Relaxed structures: P-3m1 BaMg2P2(0001) on P42/mnm SnO2(101)

7 cells of BaMg2P2(0001) on 4 of SnO2(101), with [41-50] along [1-2-1]; the film is strained by −0.4% and −4.7% in the plane and +1.5% along its normal. The learned potential PET-MAD placed the film on the substrate, for up to three pairs of terminations. DFT then relaxed up to 6 Å on each side of the interface, with the rest of the substrate held and the rest of the film rigid, and the same atoms of each slab alone.

The interface (21 Ba, 42 Mg, 112 O, 42 P and 56 Sn atoms), relaxed in r2SCAN+rVV10:
273
Lattice="9.5039 5.7317 0 -9.5039 5.7317 0 0 0 53.76" pbc="T T F"
O 0.876 0.989 6.617
O -3.257 3.851 6.616
O 1.494 3.852 6.616
O 6.246 3.852 6.616
O -3.876 6.72 6.617
O 0.876 6.72 6.617
O 5.628 6.72 6.617
O 1.494 9.583 6.616
Sn -2.557 2.227 7.49
Sn 2.195 2.227 7.49
Sn -4.57 5.092 7.49
Sn 0.182 5.092 7.49
Sn 4.934 5.092 7.49
Sn -2.557 7.959 7.49
Sn 2.195 7.959 7.49
Sn 0.182 10.824 7.49
O -0.911 3.379 8.191
O 3.84 3.379 8.191
O -6.218 6.245 8.188
O -1.466 6.245 8.188
O 3.286 6.245 8.188
O 8.038 6.245 8.188
O -0.912 9.11 8.191
O 3.84 9.11 8.191
O -3.297 2.027 9.371
O 1.455 2.027 9.371
O -3.832 4.892 9.372
O 0.92 4.892 9.372
O 5.672 4.892 9.372
O -3.297 7.759 9.371
O 1.455 7.759 9.371
O 0.92 10.623 9.372
Sn -4.784 3.222 10.098
Sn -0.032 3.222 10.098
Sn 4.72 3.222 10.098
Sn -7.097 6.088 10.097
Sn -2.345 6.088 10.097
Sn 2.407 6.088 10.097
Sn 7.159 6.088 10.097
Sn -0.032 8.953 10.098
O -0.927 1.568 10.918
O -6.204 4.433 10.916
O -1.452 4.433 10.916
O 3.3 4.433 10.916
O -5.679 7.3 10.918
O -0.927 7.3 10.918
O 3.825 7.299 10.918
O -1.452 10.165 10.916
O -3.828 3.098 11.945
O 0.924 3.098 11.945
O -8.052 5.964 11.945
O -3.299 5.964 11.945
O 1.452 5.964 11.945
O 6.204 5.964 11.945
O -3.828 8.829 11.945
O 0.924 8.829 11.945
Sn 0 1.436 12.757
Sn -7.128 4.302 12.757
Sn -2.376 4.302 12.757
Sn 2.376 4.302 12.757
Sn 7.128 4.302 12.757
Sn -4.752 7.168 12.757
Sn 0 7.168 12.757
Sn 4.752 7.168 12.757
O -1.452 2.64 13.569
O 3.3 2.64 13.569
O -5.675 5.506 13.569
O -0.924 5.506 13.569
O 3.828 5.506 13.569
O 8.58 5.506 13.569
O -1.452 8.372 13.569
O 3.299 8.372 13.569
O 0.924 1.306 14.602
O -3.3 4.172 14.602
O 1.452 4.172 14.602
O 6.204 4.172 14.602
O -3.828 7.037 14.602
O 0.924 7.037 14.602
O 5.675 7.037 14.602
O 1.452 9.903 14.602
Sn -2.376 2.51 15.414
Sn 2.376 2.51 15.414
Sn -4.752 5.376 15.414
Sn 0 5.376 15.414
Sn 4.752 5.376 15.414
Sn -2.376 8.242 15.414
Sn 2.376 8.242 15.414
Sn 0 11.107 15.414
O -5.676 3.714 16.227
O -0.924 3.714 16.227
O 3.828 3.714 16.227
O -6.204 6.58 16.227
O -1.452 6.58 16.227
O 3.3 6.58 16.227
O 8.052 6.58 16.227
O -0.923 9.446 16.227
O -3.299 2.38 17.259
O 1.452 2.38 17.259
O -8.58 5.246 17.259
O -3.828 5.246 17.259
O 0.923 5.246 17.259
O 5.676 5.246 17.259
O -3.3 8.111 17.259
O 1.452 8.111 17.259
Sn -4.752 3.584 18.072
Sn 0 3.584 18.072
Sn 4.752 3.584 18.072
Sn -7.128 6.45 18.072
Sn -2.376 6.45 18.072
Sn 2.376 6.45 18.072
Sn 7.128 6.45 18.072
Sn 0 9.316 18.072
O -0.924 1.922 18.884
O -6.204 4.788 18.884
O -1.452 4.788 18.884
O 3.3 4.788 18.884
O -5.676 7.654 18.884
O -0.923 7.654 18.884
O 3.828 7.654 18.884
O -1.452 10.52 18.884
O -3.822 3.459 19.916
O 0.918 3.47 19.934
O 5.668 3.474 19.931
O -8.055 6.33 19.916
O -3.279 6.346 19.939
O 1.47 6.315 19.942
O 6.225 6.301 19.932
O 0.89 9.187 19.936
Sn 0.028 1.819 20.732
Sn -7.156 4.65 20.687
Sn 7.143 4.617 20.744
Sn -2.358 4.662 20.699
Sn -0.01 7.505 20.739
Sn 4.761 7.504 20.675
Sn -4.74 7.561 20.728
Sn 2.374 4.619 20.754
O -1.46 2.993 21.541
O -0.848 5.787 21.506
O 3.823 5.839 21.486
O -5.706 5.887 21.451
O 8.606 5.868 21.463
O 3.296 8.722 21.461
O 3.303 2.965 21.615
O -1.456 8.691 21.61
O -3.278 4.58 22.548
O 0.995 1.644 22.642
O -3.845 7.407 22.638
O 0.918 7.388 22.627
O 5.6 7.382 22.568
O 1.494 10.259 22.595
O 1.537 4.482 22.697
O 6.31 4.568 22.664
Sn -4.82 5.679 23.219
Sn -2.427 2.84 23.338
Sn 4.672 5.684 23.305
Sn 2.461 8.55 23.298
Sn -0.07 11.413 23.269
Sn 0.018 5.626 23.368
Sn -2.306 8.533 23.542
Sn 2.53 2.764 23.581
O -5.615 4.03 24.082
O -1.311 1.309 24.175
O 4.112 3.99 24.16
O -1.425 6.793 24.163
O 3.224 6.906 24.177
O -0.848 9.848 24.214
O -1.066 4.094 24.321
O -6.04 6.717 24.459
Mg -0.357 2.519 25.445
Mg -6.061 4.97 25.73
Mg -1.901 5.629 25.675
Mg 4.582 3.751 26.017
Mg 2.496 6.851 25.991
Mg -0.798 10.051 26.136
P 1.895 3.169 26.207
Mg 6.194 7.504 26.274
P 0.71 5.082 26.548
P -2.711 8.313 26.553
P 1.621 9.246 26.728
P -3.735 4.327 26.852
P 4.474 5.981 27.184
P -1.124 0.949 27.253
Ba -0.081 7.517 28.805
Ba -8.232 5.934 28.927
Ba -1.384 3.461 28.962
Ba -4.088 6.686 28.98
Ba 3.989 8.45 28.99
Ba 2.641 4.359 29.108
Ba 6.677 5.013 29.057
P 0.835 2.635 31.118
P 4.908 3.453 31.118
P -5.954 5.091 31.118
P -1.881 5.91 31.118
P 2.192 6.728 31.118
P 6.266 7.547 31.118
P -0.523 10.004 31.118
Mg -0.96 0.974 31.895
Mg -3.675 4.249 31.895
Mg 0.398 5.068 31.895
Mg 4.471 5.887 31.895
Mg -6.391 7.525 31.895
Mg -2.317 8.344 31.895
Mg 1.756 9.162 31.895
Mg 0.819 2.655 33.758
Mg 4.892 3.474 33.758
Mg -5.97 5.112 33.758
Mg -1.896 5.93 33.758
Mg 2.177 6.749 33.758
Mg 6.25 7.568 33.758
Mg -0.539 10.025 33.758
P -0.975 0.993 34.535
P -3.69 4.269 34.535
P 0.383 5.088 34.535
P 4.456 5.906 34.535
P -6.406 7.544 34.535
P -2.333 8.363 34.535
P 1.74 9.182 34.535
Ba -1.428 3.453 36.671
Ba 2.645 4.271 36.671
Ba 6.718 5.09 36.671
Ba -8.216 5.909 36.671
Ba -4.143 6.728 36.671
Ba -0.07 7.547 36.671
Ba 4.003 8.365 36.671
P 0.835 2.635 38.807
P 4.908 3.453 38.807
P -5.954 5.091 38.807
P -1.881 5.91 38.807
P 2.192 6.728 38.807
P 6.266 7.547 38.807
P -0.523 10.004 38.807
Mg -0.96 0.974 39.584
Mg -3.675 4.249 39.584
Mg 0.398 5.068 39.584
Mg 4.471 5.887 39.584
Mg -6.391 7.525 39.584
Mg -2.317 8.344 39.584
Mg 1.756 9.162 39.584
Mg 0.819 2.655 41.447
Mg 4.892 3.474 41.447
Mg -5.97 5.112 41.447
Mg -1.896 5.93 41.447
Mg 2.177 6.749 41.447
Mg 6.25 7.568 41.447
Mg -0.539 10.025 41.447
P -0.975 0.993 42.224
P -3.69 4.269 42.224
P 0.383 5.088 42.224
P 4.456 5.906 42.224
P -6.406 7.544 42.224
P -2.333 8.363 42.224
P 1.74 9.182 42.224
Ba -1.417 3.436 44.344
Ba 2.656 4.255 44.344
Ba 6.729 5.073 44.344
Ba -8.205 5.892 44.344
Ba -4.132 6.711 44.344
Ba -0.059 7.53 44.344
Ba 4.014 8.349 44.344
P 0.845 2.616 46.552
P 4.919 3.435 46.552
P -5.943 5.073 46.552
P -1.87 5.891 46.552
P 2.203 6.71 46.552
P 6.276 7.529 46.552
P -0.512 9.985 46.552
Mg -0.949 0.954 47.153
Mg -3.665 4.229 47.153
Mg 0.408 5.048 47.153
Mg 4.482 5.867 47.153
Mg -6.38 7.505 47.153
Mg -2.307 8.323 47.153
Mg 1.766 9.142 47.153

The strained slab of P-3m1 BaMg2P2(0001) alone (21 Ba, 42 Mg and 42 P atoms), relaxed in r2SCAN+rVV10:
105
Lattice="9.5039 5.7317 0 -9.5039 5.7317 0 0 0 34.56" pbc="T T F"
Mg 0.71 2.707 6.788
Mg 4.784 3.525 6.788
Mg -6.078 5.162 6.788
Mg -2.005 5.982 6.788
Mg 2.067 6.801 6.787
Mg 6.141 7.62 6.788
Mg -0.648 10.076 6.788
P -1.085 1.046 7.4
P 2.989 1.864 7.398
P -3.799 4.321 7.399
P 0.273 5.14 7.399
P 4.347 5.958 7.398
P -2.442 8.415 7.399
P 1.63 9.233 7.399
Ba -1.531 3.495 9.591
Ba 2.542 4.313 9.59
Ba 6.615 5.132 9.589
Ba -8.32 5.95 9.591
Ba -4.247 6.769 9.59
Ba -0.174 7.588 9.59
Ba 3.899 8.407 9.59
P 0.746 2.656 11.729
P 4.819 3.475 11.729
P -6.043 5.113 11.729
P -1.969 5.931 11.729
P 2.104 6.75 11.729
P 6.177 7.569 11.729
P -0.612 10.025 11.729
Mg -1.049 0.996 12.505
Mg -3.764 4.271 12.505
Mg 0.309 5.09 12.505
Mg 4.382 5.909 12.505
Mg -6.479 7.546 12.505
Mg -2.406 8.365 12.505
Mg 1.667 9.184 12.505
Mg 0.73 2.677 14.368
Mg 4.803 3.496 14.368
Mg -6.058 5.133 14.368
Mg -1.985 5.952 14.368
Mg 2.088 6.771 14.368
Mg 6.161 7.59 14.368
Mg -0.628 10.046 14.368
P -1.064 1.015 15.145
P 3.009 1.834 15.145
P -3.779 4.291 15.145
P 0.294 5.109 15.145
P 4.367 5.928 15.145
P -2.422 8.385 15.145
P 1.652 9.203 15.145
Ba -1.517 3.474 17.281
Ba 2.557 4.293 17.281
Ba 6.63 5.112 17.281
Ba -8.305 5.931 17.281
Ba -4.232 6.75 17.281
Ba -0.159 7.568 17.281
Ba 3.914 8.387 17.281
P 0.746 2.656 19.418
P 4.819 3.475 19.418
P -6.043 5.113 19.418
P -1.969 5.931 19.418
P 2.104 6.75 19.418
P 6.177 7.569 19.418
P -0.612 10.025 19.418
Mg -1.049 0.996 20.194
Mg -3.764 4.271 20.194
Mg 0.309 5.09 20.194
Mg 4.382 5.909 20.194
Mg -6.479 7.546 20.194
Mg -2.406 8.365 20.194
Mg 1.667 9.184 20.194
Mg 0.73 2.677 22.057
Mg 4.803 3.496 22.057
Mg -6.058 5.133 22.057
Mg -1.985 5.952 22.057
Mg 2.088 6.771 22.057
Mg 6.161 7.59 22.057
Mg -0.628 10.046 22.057
P -1.064 1.015 22.834
P 3.009 1.834 22.834
P -3.779 4.291 22.834
P 0.294 5.109 22.834
P 4.367 5.928 22.834
P -2.422 8.385 22.834
P 1.652 9.203 22.834
Ba -1.505 3.458 24.954
Ba 2.568 4.276 24.954
Ba 6.641 5.095 24.954
Ba -8.294 5.914 24.954
Ba -4.221 6.733 24.954
Ba -0.148 7.552 24.954
Ba 3.925 8.37 24.954
P 0.757 2.638 27.162
P 4.83 3.457 27.162
P -6.032 5.094 27.162
P -1.959 5.913 27.162
P 2.114 6.732 27.162
P 6.187 7.551 27.162
P -0.601 10.007 27.162
Mg -1.038 0.976 27.763
Mg -3.753 4.251 27.763
Mg 0.32 5.07 27.763
Mg 4.393 5.889 27.763
Mg -6.469 7.526 27.763
Mg -2.396 8.345 27.763
Mg 1.677 9.164 27.763
